Relaxed structures from a DFT study of S substituting for Ni at the coincidence interface of NiAl(110) with Ta-terminated WC-type TaN(0001)

They can include metastable forms and reference structures, such as a clean host or a free molecule. Learned potentials proposed many of the starting structures, and made any amorphous part.

A slab (Al78N60Ni77STa80), relaxed in r2SCAN with the first 66 atoms held:
296
Lattice="-8.5906 8.0993 0 -5.7271 -12.149 0 0 0 34.22" pbc="T T F"
N -5.776 -12.077 13.678
N -7.926 -10.06 13.691
N -5.057 -9.253 13.666
N -7.192 -7.238 13.715
N -4.347 -6.405 13.658
N -9.377 -5.212 13.719
N -6.496 -4.389 13.7
N -3.619 -3.574 13.664
N -11.529 -3.186 13.681
N -8.662 -2.391 13.712
N -5.774 -1.571 13.706
N -2.891 -0.736 13.701
N -10.801 -0.348 13.687
N -7.946 0.446 13.712
N -5.075 1.257 13.721
N -10.095 2.502 13.665
N -7.24 3.281 13.685
N -4.354 4.089 13.689
N -9.35 5.323 13.689
N -6.504 6.116 13.692
Ta -6.258 -10.439 15.127
Ta -10.57 -6.49 15.116
Ta -4.807 -4.744 15.087
Ta -12.706 -4.4 15.136
Ta -1.972 -3.976 15.134
Ta -4.045 -1.955 15.143
Ta -12.017 -1.556 15.139
Ta -1.183 -1.141 15.142
Ta -11.3 1.288 15.13
Ta -8.502 2.066 15.136
Ta -8.389 -8.433 15.154
Ta -5.473 -7.631 15.151
Ta -7.681 -5.612 15.211
Ta -9.924 -3.611 15.167
Ta -6.971 -2.798 15.161
Ta -9.159 -0.771 15.153
Ta -6.274 0.002 15.209
Ta -3.388 0.92 15.209
Ta -5.632 2.887 15.154
Ta -7.689 4.861 15.161
Ni -6.776 -7.657 17.292
Ni -6.16 -3.87 17.343
Ni -3.618 -3.742 17.341
Ni -8.66 -3.427 17.311
Ni -9.226 4.608 17.335
Al -5 -9.488 17.447
Ni -9.249 -7.402 17.401
Al -4.876 -5.99 17.439
Ni -12.14 -3.371 17.392
Ni -11.786 0.283 17.415
Ni -0.622 0.339 17.368
Ni -8.971 0.642 17.386
Ni -6.026 4.74 17.429
Al -7.783 -9.829 17.483
Al -10.506 -5.218 17.467
Al -10.401 -1.681 17.462
Al -2.237 -1.731 17.526
Al -7.613 -1.33 17.498
Al -10.517 2.52 17.458
Al -7.501 2.811 17.491
Al -7.726 6.531 17.461
Al -5.051 -1.598 17.575
Ni -3.52 0.257 17.595
Ni -6.215 0.777 17.558
Al -4.656 2.576 17.6
Al -7.745 -5.571 17.841
S -10.047 2.452 4.752
Ta -6.265 -10.476 6.506
Ta -8.404 -8.454 6.509
Ta -5.548 -7.648 6.508
Ta -10.55 -6.428 6.507
Ta -7.692 -5.619 6.508
Ta -4.862 -4.797 6.508
Ta -12.709 -4.401 6.504
Ta -1.976 -3.946 6.478
Ta -9.843 -3.591 6.508
Ta -6.97 -2.772 6.51
Ta -4.107 -1.961 6.511
Ta -11.993 -1.575 6.508
Ta -1.251 -1.153 6.511
Ta -9.112 -0.789 6.512
Ta -6.244 0.057 6.516
Ta -3.39 0.868 6.515
Ta -11.308 1.229 6.477
Ta -8.348 2.065 6.483
Ta -5.53 2.887 6.516
Ta -7.665 4.936 6.511
N -10.075 2.483 7.922
N -5.782 -12.093 7.976
N -7.93 -10.068 7.982
N -5.069 -9.262 7.975
N -10.073 -8.045 7.98
N -7.219 -7.234 7.978
N -4.362 -6.427 7.968
N -9.362 -5.211 7.978
N -6.496 -4.399 7.975
N -3.641 -3.581 7.97
N -11.51 -3.19 7.975
N -8.647 -2.372 7.976
N -5.782 -1.563 7.982
N -2.917 -0.75 7.981
N -10.795 -0.361 7.971
N -7.92 0.452 7.977
N -5.061 1.27 7.986
N -7.201 3.296 7.976
N -9.358 5.328 7.971
N -6.5 6.124 7.973
Ta -6.262 -10.471 9.38
Ta -8.41 -8.446 9.387
Ta -5.547 -7.636 9.379
Ta -10.556 -6.424 9.384
Ta -7.695 -5.611 9.388
Ta -4.829 -4.8 9.373
Ta -12.704 -4.399 9.379
Ta -1.965 -3.992 9.361
Ta -9.842 -3.589 9.385
Ta -6.978 -2.776 9.387
Ta -4.113 -1.964 9.385
Ta -11.99 -1.563 9.379
Ta -1.25 -1.156 9.383
Ta -9.126 -0.752 9.382
Ta -6.26 0.057 9.393
Ta -3.397 0.869 9.392
Ta -11.273 1.272 9.361
Ta -8.408 2.08 9.369
Ta -5.544 2.889 9.39
Ta -7.694 4.913 9.378
N -5.781 -12.091 10.823
N -7.932 -10.066 10.833
N -5.068 -9.255 10.823
N -7.217 -7.227 10.835
N -4.35 -6.42 10.814
N -9.36 -5.211 10.836
N -6.505 -4.399 10.831
N -3.633 -3.582 10.817
N -11.509 -3.186 10.826
N -8.648 -2.375 10.833
N -5.784 -1.563 10.836
N -2.918 -0.748 10.835
N -10.793 -0.348 10.821
N -7.931 0.458 10.832
N -5.067 1.267 10.843
N -10.079 2.486 10.808
N -7.217 3.29 10.828
N -4.353 4.1 10.833
N -9.361 5.322 10.821
N -6.5 6.126 10.826
Ta -4.829 -4.795 12.249
Ta -1.963 -3.985 12.249
Ta -6.259 -10.466 12.261
Ta -8.408 -8.446 12.275
Ta -5.544 -7.629 12.262
Ta -10.557 -6.429 12.268
Ta -7.693 -5.613 12.293
Ta -12.704 -4.401 12.262
Ta -9.842 -3.593 12.277
Ta -6.981 -2.778 12.279
Ta -4.109 -1.957 12.271
Ta -11.988 -1.561 12.261
Ta -1.246 -1.151 12.268
Ta -9.127 -0.759 12.273
Ta -6.261 0.052 12.29
Ta -3.397 0.869 12.289
Ta -11.273 1.277 12.251
Ta -8.413 2.075 12.263
Ta -5.549 2.88 12.278
Ta -7.695 4.913 12.266
Ni -3.43 -5.666 19.434
Al -13.469 -3.555 19.446
Ni -11.994 -1.536 19.42
Ni -6.351 -9.672 19.489
Al -4.866 -7.679 19.481
Al -10.548 -7.565 19.537
Ni -11.957 -5.51 19.451
Al -4.854 -3.608 19.501
Al -2.024 -3.603 19.463
Al -10.52 -3.489 19.487
Ni -9.031 -1.499 19.506
Al -2.008 0.431 19.515
Al -10.499 0.485 19.461
Al -7.673 0.565 19.533
Ni -9.091 2.554 19.465
Al -7.681 4.613 19.463
Ni -9.185 6.555 19.457
Al -7.747 -7.63 19.554
Ni -9.203 -5.551 19.649
Ni -6.2 -5.627 19.612
Al -7.642 -3.532 19.554
Ni -3.507 -1.565 19.588
Ni -6.284 -1.496 19.618
Al -4.861 0.511 19.6
Ni -3.387 2.492 19.604
Ni -6.222 2.582 19.577
Al -4.839 -9.624 21.494
Ni -6.255 -7.582 21.535
Ni -9.139 -3.563 21.549
Ni -12.021 -3.531 21.474
Ni -3.404 -3.522 21.521
Al -10.563 -1.531 21.502
Al -1.972 -1.531 21.539
Ni -11.969 0.479 21.479
Ni -9.137 0.5 21.541
Ni -0.542 0.489 21.518
Al -10.56 2.526 21.514
Ni -6.289 4.532 21.529
Ni -9.144 4.555 21.472
Al -7.709 6.577 21.496
Al -7.686 -9.623 21.568
Ni -9.148 -7.583 21.58
Al -10.617 -5.563 21.577
Al -7.695 -5.573 21.573
Al -4.783 -5.584 21.565
Ni -6.247 -3.568 21.574
Al -7.711 -1.527 21.586
Al -4.855 -1.518 21.606
Ni -6.293 0.524 21.602
Ni -3.403 0.494 21.59
Al -7.729 2.538 21.563
Al -4.84 2.529 21.599
Al -4.817 -7.584 23.537
Al -10.592 -3.554 23.548
Al -13.423 -3.546 23.539
Al -1.963 -3.542 23.546
Al -7.724 4.546 23.549
Ni -6.239 -9.603 23.556
Al -7.686 -7.59 23.565
Ni -12.027 -5.589 23.574
Ni -9.151 -5.582 23.583
Ni -6.26 -5.558 23.579
Ni -3.37 -5.555 23.597
Al -7.713 -3.547 23.573
Al -4.82 -3.54 23.573
Ni -12.003 -1.52 23.55
Ni -9.166 -1.536 23.577
Ni -6.279 -1.527 23.606
Ni -3.384 -1.504 23.593
Al -10.579 0.502 23.551
Al -7.727 0.495 23.589
Al -4.837 0.509 23.59
Al -1.951 0.514 23.569
Ni -9.154 2.517 23.644
Ni -6.313 2.514 23.615
Ni -3.385 2.541 23.581
Al -4.86 4.545 23.571
Ni -9.121 6.59 23.567
Al -7.677 -9.617 25.583
Al -4.839 -9.617 25.583
Ni -9.126 -7.592 25.564
Ni -6.257 -7.582 25.559
Al -10.578 -5.576 25.589
Al -7.711 -5.559 25.587
Al -4.849 -5.559 25.574
Ni -12.01 -3.547 25.565
Ni -9.159 -3.536 25.567
Ni -6.272 -3.54 25.572
Ni -3.397 -3.544 25.567
Al -10.591 -1.522 25.596
Al -7.718 -1.521 25.603
Al -4.833 -1.515 25.603
Al -1.961 -1.52 25.601
Ni -12.01 0.517 25.562
Ni -9.16 0.493 25.578
Ni -6.274 0.516 25.577
Ni -3.383 0.506 25.576
Ni -0.525 0.493 25.576
Al -4.814 2.527 25.578
Ni -6.28 4.527 25.564
Ni -9.137 4.559 25.564
Al -7.698 6.57 25.601
Al -10.544 2.531 25.701
Al -7.747 2.524 25.705
Ni -6.275 -9.63 27.506
Ni -11.968 -5.561 27.513
Ni -9.132 -5.558 27.5
Ni -6.293 -5.555 27.498
Ni -3.521 -5.567 27.503
Ni -12.042 -1.532 27.509
Ni -6.263 -1.52 27.507
Ni -3.41 -1.515 27.511
Ni -9.151 -1.446 27.522
Ni -6.164 2.528 27.494
Ni -3.372 2.524 27.498
Ni -9.127 6.507 27.53
Al -2.015 -3.558 27.649
Al -10.633 0.511 27.649
Al -7.666 0.515 27.65
Al -7.652 4.545 27.649
Al -10.541 -7.591 27.696
Al -7.697 -7.59 27.685
Al -4.867 -7.598 27.707
Al -13.437 -3.572 27.693
Al -10.563 -3.52 27.687
Al -7.727 -3.516 27.685
Al -4.856 -3.532 27.704
Al -4.818 0.501 27.704
Al -1.953 0.482 27.695

A slab (Al78N60Ni77STa80), relaxed in r2SCAN with the first 66 atoms held:
296
Lattice="-8.5906 8.0993 0 -5.7271 -12.149 0 0 0 34.22" pbc="T T F"
N -5.776 -12.077 13.678
N -7.926 -10.06 13.691
N -5.057 -9.253 13.666
N -7.192 -7.238 13.715
N -4.347 -6.405 13.658
N -9.377 -5.212 13.719
N -6.496 -4.389 13.7
N -3.619 -3.574 13.664
N -11.529 -3.186 13.681
N -8.662 -2.391 13.712
N -5.774 -1.571 13.706
N -2.891 -0.736 13.701
N -10.801 -0.348 13.687
N -7.946 0.446 13.712
N -5.075 1.257 13.721
N -10.095 2.502 13.665
N -7.24 3.281 13.685
N -4.354 4.089 13.689
N -9.35 5.323 13.689
N -6.504 6.116 13.692
Ta -6.258 -10.439 15.127
Ta -10.57 -6.49 15.116
Ta -4.807 -4.744 15.087
Ta -12.706 -4.4 15.136
Ta -1.972 -3.976 15.134
Ta -4.045 -1.955 15.143
Ta -12.017 -1.556 15.139
Ta -1.183 -1.141 15.142
Ta -11.3 1.288 15.13
Ta -8.502 2.066 15.136
Ta -8.389 -8.433 15.154
Ta -5.473 -7.631 15.151
Ta -7.681 -5.612 15.211
Ta -9.924 -3.611 15.167
Ta -6.971 -2.798 15.161
Ta -9.159 -0.771 15.153
Ta -6.274 0.002 15.209
Ta -3.388 0.92 15.209
Ta -5.632 2.887 15.154
Ta -7.689 4.861 15.161
Ni -6.776 -7.657 17.292
Ni -6.16 -3.87 17.343
Ni -3.618 -3.742 17.341
Ni -8.66 -3.427 17.311
Ni -9.226 4.608 17.335
Al -5 -9.488 17.447
Ni -9.249 -7.402 17.401
Al -4.876 -5.99 17.439
Ni -12.14 -3.371 17.392
Ni -11.786 0.283 17.415
Ni -0.622 0.339 17.368
Ni -8.971 0.642 17.386
Ni -6.026 4.74 17.429
Al -7.783 -9.829 17.483
Al -10.506 -5.218 17.467
Al -10.401 -1.681 17.462
Al -2.237 -1.731 17.526
Al -7.613 -1.33 17.498
Al -10.517 2.52 17.458
Al -7.501 2.811 17.491
Al -7.726 6.531 17.461
Al -5.051 -1.598 17.575
Ni -3.52 0.257 17.595
Ni -6.215 0.777 17.558
Al -4.656 2.576 17.6
Al -7.745 -5.571 17.841
Ta -6.258 -10.475 6.503
Ta -8.406 -8.45 6.508
Ta -5.543 -7.64 6.502
Ta -10.552 -6.427 6.508
Ta -7.69 -5.615 6.509
Ta -4.827 -4.804 6.502
Ta -12.7 -4.401 6.503
Ta -1.962 -3.995 6.5
Ta -9.836 -3.592 6.508
Ta -6.974 -2.78 6.509
Ta -4.111 -1.969 6.506
Ta -11.984 -1.566 6.502
Ta -1.247 -1.16 6.503
Ta -9.12 -0.757 6.507
Ta -6.257 0.053 6.511
Ta -3.395 0.864 6.509
Ta -11.268 1.269 6.5
Ta -8.403 2.077 6.505
Ta -5.541 2.887 6.509
Ta -7.688 4.913 6.504
N -5.781 -12.094 7.971
N -7.931 -10.069 7.976
N -5.065 -9.259 7.97
N -7.215 -7.234 7.976
N -4.35 -6.424 7.968
N -12.223 -6.021 7.973
N -9.361 -5.211 7.978
N -6.5 -4.399 7.976
N -3.634 -3.587 7.97
N -11.507 -3.186 7.973
N -8.645 -2.376 7.978
N -5.783 -1.565 7.979
N -2.918 -0.753 7.975
N -10.791 -0.351 7.971
N -7.928 0.458 7.977
N -5.066 1.268 7.98
N -10.075 2.485 7.969
N -7.212 3.293 7.975
N -4.35 4.103 7.978
N -9.36 5.32 7.97
Ta -6.262 -10.47 9.376
Ta -8.41 -8.447 9.384
Ta -5.546 -7.635 9.376
Ta -10.557 -6.424 9.383
Ta -7.694 -5.612 9.387
Ta -4.831 -4.8 9.374
Ta -12.704 -4.398 9.377
Ta -1.965 -3.99 9.372
Ta -9.841 -3.589 9.384
Ta -6.978 -2.778 9.386
Ta -4.114 -1.965 9.381
Ta -11.988 -1.563 9.376
Ta -1.249 -1.155 9.378
Ta -9.125 -0.754 9.383
Ta -6.262 0.056 9.389
Ta -3.398 0.868 9.387
Ta -11.272 1.273 9.372
Ta -8.409 2.08 9.379
Ta -5.546 2.889 9.386
Ta -7.693 4.916 9.378
N -5.781 -12.09 10.821
N -7.933 -10.067 10.83
N -5.067 -9.255 10.82
N -7.216 -7.228 10.834
N -4.351 -6.42 10.815
N -9.36 -5.211 10.836
N -6.505 -4.399 10.831
N -3.634 -3.581 10.818
N -11.509 -3.185 10.825
N -8.648 -2.376 10.834
N -5.784 -1.563 10.836
N -2.918 -0.748 10.831
N -10.793 -0.349 10.823
N -7.93 0.457 10.834
N -5.067 1.267 10.839
N -10.078 2.487 10.818
N -7.216 3.291 10.829
N -4.353 4.099 10.832
N -9.36 5.325 10.822
N -6.499 6.127 10.825
Ta -4.83 -4.795 12.249
Ta -6.259 -10.466 12.259
Ta -8.408 -8.447 12.274
Ta -5.544 -7.629 12.261
Ta -10.557 -6.43 12.268
Ta -7.694 -5.613 12.292
Ta -12.704 -4.401 12.261
Ta -1.963 -3.984 12.253
Ta -9.842 -3.593 12.277
Ta -6.981 -2.778 12.279
Ta -4.109 -1.957 12.27
Ta -11.988 -1.561 12.26
Ta -1.246 -1.15 12.267
Ta -9.127 -0.759 12.274
Ta -6.261 0.051 12.289
Ta -3.397 0.869 12.286
Ta -11.273 1.277 12.255
Ta -8.413 2.075 12.266
Ta -5.548 2.88 12.277
Ta -7.694 4.914 12.266
Ni -3.435 -5.67 19.431
Ni -11.952 -5.507 19.448
Al -13.471 -3.557 19.443
Ni -11.994 -1.54 19.421
Ni -6.356 -9.677 19.487
Al -4.87 -7.682 19.482
Al -10.543 -7.562 19.537
Al -4.857 -3.611 19.502
Al -2.028 -3.604 19.461
Al -10.512 -3.487 19.484
Ni -9.024 -1.497 19.515
Al -2.01 0.427 19.513
Al -10.499 0.482 19.46
Al -7.668 0.565 19.532
Ni -9.089 2.554 19.455
Al -7.677 4.613 19.462
Ni -9.188 6.551 19.459
Al -7.745 -7.632 19.557
Ni -9.193 -5.55 19.65
Ni -6.206 -5.631 19.612
Al -7.636 -3.53 19.554
Ni -3.513 -1.568 19.592
Ni -6.279 -1.496 19.627
Al -4.861 0.509 19.601
Ni -3.383 2.49 19.602
Ni -6.213 2.584 19.569
Al -4.846 -9.629 21.488
Ni -6.263 -7.586 21.544
Ni -9.124 -3.564 21.545
Ni -12.016 -3.53 21.459
Ni -3.415 -3.527 21.524
Al -10.553 -1.531 21.505
Al -1.977 -1.537 21.539
Ni -11.975 0.47 21.478
Ni -9.129 0.499 21.537
Ni -0.551 0.483 21.511
Al -10.57 2.521 21.492
Al -7.716 2.537 21.54
Ni -9.146 4.549 21.469
Ni -6.274 4.527 21.528
Al -7.705 6.572 21.487
Al -7.692 -9.626 21.575
Ni -9.142 -7.578 21.584
Al -10.61 -5.562 21.572
Al -7.69 -5.575 21.585
Al -4.793 -5.59 21.564
Ni -6.247 -3.57 21.581
Al -7.702 -1.528 21.602
Al -4.861 -1.521 21.624
Ni -6.285 0.522 21.607
Ni -3.403 0.489 21.591
Al -4.826 2.526 21.596
Al -4.821 -7.588 23.544
Al -10.59 -3.552 23.53
Al -13.421 -3.548 23.518
Al -1.966 -3.544 23.547
Ni -12.01 -1.522 23.532
Al -10.58 0.498 23.535
Al -7.716 4.54 23.532
Ni -6.246 -9.614 23.555
Al -7.688 -7.592 23.58
Ni -12.024 -5.586 23.559
Ni -9.153 -5.58 23.589
Ni -6.251 -5.554 23.606
Ni -3.385 -5.555 23.579
Al -7.708 -3.55 23.59
Al -4.816 -3.538 23.589
Ni -9.144 -1.535 23.6
Ni -3.383 -1.51 23.599
Al -7.722 0.488 23.594
Al -4.831 0.499 23.603
Al -1.958 0.51 23.577
Ni -9.155 2.513 23.554
Ni -6.288 2.504 23.596
Ni -3.394 2.532 23.604
Al -4.857 4.543 23.577
Ni -9.115 6.584 23.552
Ni -6.287 -1.53 23.66
Ni -12.012 -3.548 25.549
Ni -9.183 -3.544 25.55
Ni -9.115 4.54 25.548
Ni -6.225 -11.634 25.551
Al -7.676 -9.613 25.596
Al -4.835 -9.601 25.57
Ni -9.139 -7.607 25.58
Ni -6.252 -7.563 25.578
Al -10.592 -5.587 25.585
Al -7.721 -5.568 25.603
Al -4.824 -5.559 25.599
Ni -6.255 -3.549 25.596
Ni -3.403 -3.518 25.615
Al -10.613 -1.525 25.555
Al -4.826 -1.518 25.647
Al -1.924 -1.517 25.572
Ni -11.996 0.519 25.573
Ni -9.175 0.48 25.567
Ni -6.266 0.497 25.599
Ni -3.402 0.491 25.618
Al -10.564 2.534 25.591
Al -7.725 2.506 25.589
Al -4.836 2.519 25.606
Ni -6.292 4.512 25.574
Al -7.692 6.563 25.571
Al -7.677 -1.534 25.711
Ni -6.228 -9.594 27.503
Ni -12.019 -5.594 27.504
Ni -9.192 -5.599 27.503
Ni -6.274 -5.494 27.511
Ni -3.407 -5.535 27.515
Ni -12.024 -1.508 27.498
Ni -9.281 -1.527 27.479
Ni -6.287 2.446 27.513
Ni -9.145 2.517 27.511
Ni -3.385 2.511 27.506
Ni -9.078 6.574 27.5
Al -7.797 -3.555 27.626
Ni -3.196 -1.513 27.555
Al -7.775 0.478 27.635
Al -7.694 -7.58 27.68
Al -4.848 -7.553 27.703
Al -10.609 -3.564 27.704
Al -1.915 -3.566 27.684
Al -13.415 -3.541 27.694
Al -4.853 -3.499 27.713
Al -10.604 0.521 27.714
Al -4.84 0.471 27.711
Al -1.901 0.539 27.677
Al -7.69 4.515 27.695
Al -4.858 4.51 27.688
S -4.897 -1.514 29.002

A slab (Al78N60Ni77STa80), relaxed in r2SCAN with the first 66 atoms held:
296
Lattice="-8.5906 8.0993 0 -5.7271 -12.149 0 0 0 34.22" pbc="T T F"
N -5.776 -12.077 13.678
N -7.926 -10.06 13.691
N -5.057 -9.253 13.666
N -7.192 -7.238 13.715
N -4.347 -6.405 13.658
N -9.377 -5.212 13.719
N -6.496 -4.389 13.7
N -3.619 -3.574 13.664
N -11.529 -3.186 13.681
N -8.662 -2.391 13.712
N -5.774 -1.571 13.706
N -2.891 -0.736 13.701
N -10.801 -0.348 13.687
N -7.946 0.446 13.712
N -5.075 1.257 13.721
N -10.095 2.502 13.665
N -7.24 3.281 13.685
N -4.354 4.089 13.689
N -9.35 5.323 13.689
N -6.504 6.116 13.692
Ta -6.258 -10.439 15.127
Ta -10.57 -6.49 15.116
Ta -4.807 -4.744 15.087
Ta -12.706 -4.4 15.136
Ta -1.972 -3.976 15.134
Ta -4.045 -1.955 15.143
Ta -12.017 -1.556 15.139
Ta -1.183 -1.141 15.142
Ta -11.3 1.288 15.13
Ta -8.502 2.066 15.136
Ta -8.389 -8.433 15.154
Ta -5.473 -7.631 15.151
Ta -7.681 -5.612 15.211
Ta -9.924 -3.611 15.167
Ta -6.971 -2.798 15.161
Ta -9.159 -0.771 15.153
Ta -6.274 0.002 15.209
Ta -3.388 0.92 15.209
Ta -5.632 2.887 15.154
Ta -7.689 4.861 15.161
Ni -6.776 -7.657 17.292
Ni -6.16 -3.87 17.343
Ni -3.618 -3.742 17.341
Ni -8.66 -3.427 17.311
Ni -9.226 4.608 17.335
Al -5 -9.488 17.447
Ni -9.249 -7.402 17.401
Al -4.876 -5.99 17.439
Ni -12.14 -3.371 17.392
Ni -11.786 0.283 17.415
Ni -0.622 0.339 17.368
Ni -8.971 0.642 17.386
Ni -6.026 4.74 17.429
Al -7.783 -9.829 17.483
Al -10.506 -5.218 17.467
Al -10.401 -1.681 17.462
Al -2.237 -1.731 17.526
Al -7.613 -1.33 17.498
Al -10.517 2.52 17.458
Al -7.501 2.811 17.491
Al -7.726 6.531 17.461
Al -5.051 -1.598 17.575
Ni -3.52 0.257 17.595
Ni -6.215 0.777 17.558
Al -4.656 2.576 17.6
Al -7.745 -5.571 17.841
Ta -6.258 -10.475 6.503
Ta -8.406 -8.45 6.508
Ta -5.543 -7.64 6.502
Ta -10.552 -6.427 6.508
Ta -7.691 -5.615 6.509
Ta -4.827 -4.804 6.502
Ta -12.7 -4.401 6.503
Ta -1.962 -3.995 6.5
Ta -9.836 -3.592 6.508
Ta -6.974 -2.78 6.509
Ta -4.111 -1.969 6.506
Ta -11.984 -1.566 6.502
Ta -1.247 -1.16 6.503
Ta -9.12 -0.757 6.507
Ta -6.257 0.054 6.511
Ta -3.395 0.864 6.509
Ta -11.268 1.269 6.5
Ta -8.404 2.077 6.505
Ta -5.541 2.887 6.509
Ta -7.688 4.913 6.504
N -5.781 -12.094 7.971
N -7.931 -10.069 7.976
N -5.066 -9.259 7.97
N -7.215 -7.234 7.976
N -4.35 -6.424 7.968
N -12.223 -6.021 7.973
N -9.361 -5.211 7.978
N -6.5 -4.399 7.976
N -3.634 -3.587 7.97
N -11.507 -3.186 7.973
N -8.645 -2.376 7.978
N -5.783 -1.565 7.979
N -2.918 -0.753 7.975
N -10.791 -0.351 7.971
N -7.928 0.458 7.977
N -5.066 1.268 7.98
N -10.076 2.485 7.969
N -7.212 3.293 7.975
N -4.35 4.103 7.978
N -9.36 5.32 7.97
Ta -6.262 -10.47 9.376
Ta -8.41 -8.447 9.384
Ta -5.546 -7.635 9.376
Ta -10.557 -6.424 9.383
Ta -7.695 -5.612 9.387
Ta -4.831 -4.8 9.374
Ta -12.704 -4.398 9.377
Ta -1.966 -3.99 9.372
Ta -9.841 -3.589 9.384
Ta -6.978 -2.778 9.386
Ta -4.114 -1.965 9.381
Ta -11.988 -1.563 9.375
Ta -1.25 -1.155 9.378
Ta -9.125 -0.754 9.383
Ta -6.262 0.056 9.389
Ta -3.398 0.868 9.387
Ta -11.272 1.273 9.372
Ta -8.409 2.08 9.379
Ta -5.546 2.889 9.386
Ta -7.693 4.916 9.378
N -5.781 -12.09 10.821
N -7.933 -10.067 10.83
N -5.067 -9.255 10.82
N -7.217 -7.228 10.834
N -4.351 -6.42 10.815
N -9.36 -5.211 10.836
N -6.505 -4.399 10.831
N -3.634 -3.581 10.818
N -11.509 -3.185 10.825
N -8.648 -2.376 10.834
N -5.784 -1.563 10.836
N -2.918 -0.748 10.831
N -10.793 -0.349 10.823
N -7.93 0.457 10.834
N -5.067 1.267 10.839
N -10.078 2.487 10.818
N -7.216 3.291 10.829
N -4.353 4.099 10.832
N -9.361 5.325 10.822
N -6.499 6.127 10.825
Ta -4.83 -4.795 12.249
Ta -6.259 -10.466 12.259
Ta -8.408 -8.447 12.274
Ta -5.544 -7.629 12.261
Ta -10.557 -6.43 12.267
Ta -7.694 -5.613 12.292
Ta -12.704 -4.401 12.261
Ta -1.963 -3.984 12.253
Ta -9.843 -3.593 12.277
Ta -6.981 -2.778 12.279
Ta -4.11 -1.957 12.27
Ta -11.988 -1.561 12.26
Ta -1.246 -1.15 12.267
Ta -9.127 -0.759 12.274
Ta -6.261 0.051 12.289
Ta -3.397 0.869 12.286
Ta -11.273 1.277 12.254
Ta -8.413 2.075 12.266
Ta -5.548 2.88 12.277
Ta -7.694 4.914 12.266
Ni -3.429 -5.669 19.431
Ni -11.958 -5.513 19.449
Al -13.469 -3.556 19.446
Ni -11.995 -1.538 19.423
Ni -6.35 -9.671 19.486
Al -4.865 -7.68 19.481
Al -10.549 -7.567 19.535
Al -4.853 -3.609 19.502
Al -2.025 -3.603 19.465
Al -10.521 -3.49 19.487
Ni -9.031 -1.502 19.507
Al -2.007 0.43 19.517
Al -10.499 0.482 19.462
Al -7.672 0.562 19.534
Ni -9.092 2.552 19.464
Al -7.681 4.611 19.462
Ni -9.184 6.554 19.46
Al -7.746 -7.631 19.554
Ni -9.204 -5.555 19.644
Ni -6.199 -5.628 19.61
Al -7.642 -3.534 19.555
Ni -3.506 -1.566 19.59
Ni -6.283 -1.499 19.621
Al -4.86 0.508 19.601
Ni -3.385 2.493 19.601
Ni -6.222 2.578 19.577
Al -4.838 -9.627 21.498
Ni -6.253 -7.583 21.534
Ni -9.141 -3.566 21.546
Ni -12.022 -3.535 21.471
Ni -3.406 -3.524 21.525
Al -10.564 -1.533 21.505
Al -1.969 -1.535 21.544
Ni -11.971 0.475 21.482
Ni -9.136 0.495 21.541
Ni -0.54 0.486 21.52
Al -10.56 2.522 21.51
Ni -6.289 4.526 21.525
Ni -9.141 4.55 21.471
Al -7.708 6.572 21.499
Al -7.684 -9.627 21.565
Ni -9.148 -7.587 21.571
Al -10.616 -5.567 21.572
Al -7.697 -5.576 21.571
Al -4.786 -5.587 21.56
Ni -6.244 -3.571 21.578
Al -7.713 -1.53 21.588
Al -4.851 -1.523 21.609
Ni -6.292 0.517 21.606
Ni -3.399 0.491 21.591
Al -7.725 2.533 21.557
Al -4.839 2.523 21.598
Al -13.421 -3.552 23.543
Al -10.592 -3.556 23.545
Al -1.962 -3.551 23.549
Ni -6.238 -9.612 23.555
Al -7.69 -7.596 23.555
Al -4.812 -7.589 23.551
Ni -12.023 -5.592 23.569
Ni -9.154 -5.585 23.579
Ni -6.258 -5.562 23.58
Ni -3.381 -5.558 23.575
Al -7.72 -3.549 23.566
Al -4.813 -3.543 23.588
Ni -12.003 -1.52 23.561
Ni -9.171 -1.526 23.587
Ni -6.277 -1.532 23.601
Ni -3.378 -1.515 23.606
Al -10.583 0.503 23.552
Al -7.728 0.492 23.595
Al -4.833 0.5 23.59
Al -1.946 0.505 23.571
Ni -9.144 2.512 23.619
Ni -6.315 2.507 23.617
Ni -3.381 2.531 23.576
Al -7.722 4.539 23.553
Al -4.858 4.538 23.562
Ni -9.118 6.572 23.579
Ni -6.274 -7.595 25.545
Al -7.68 -9.631 25.579
Al -4.839 -9.62 25.589
Ni -9.131 -7.601 25.556
Al -10.578 -5.58 25.585
Al -7.718 -5.567 25.577
Al -4.854 -5.564 25.57
Ni -3.366 -3.553 25.615
Ni -12.004 -3.542 25.573
Ni -9.161 -3.536 25.57
Ni -6.294 -3.54 25.559
Al -10.587 -1.526 25.595
Al -7.718 -1.521 25.596
Al -4.834 -1.527 25.607
Al -1.949 -1.526 25.604
Ni -11.985 0.514 25.61
Ni -9.173 0.496 25.594
Ni -6.266 0.509 25.574
Ni -3.381 0.484 25.583
Ni -0.518 0.483 25.586
Al -10.575 2.526 25.634
Al -4.805 2.514 25.567
Ni -9.141 4.547 25.583
Ni -6.269 4.515 25.556
Al -7.685 6.564 25.597
Al -7.758 2.517 25.712
Ni -6.29 -9.645 27.505
Ni -11.96 -5.561 27.514
Ni -9.133 -5.564 27.495
Ni -6.313 -5.563 27.488
Ni -3.382 -1.557 27.512
Ni -12.013 -1.505 27.513
Ni -9.149 -1.451 27.517
Ni -6.276 -1.524 27.505
Ni -6.142 2.514 27.483
Ni -3.375 2.507 27.495
Ni -9.108 6.503 27.526
Ni -3.604 -5.576 27.56
Al -7.649 0.507 27.641
Al -7.622 4.544 27.639
Al -10.534 -7.598 27.698
Al -7.706 -7.603 27.68
Al -4.9 -7.624 27.68
Al -13.423 -3.563 27.695
Al -1.945 -3.593 27.717
Al -10.562 -3.52 27.696
Al -7.733 -3.521 27.685
Al -4.887 -3.523 27.675
Al -10.569 0.539 27.717
Al -4.805 0.474 27.705
Al -1.95 0.465 27.703
S -10.498 2.524 29.009
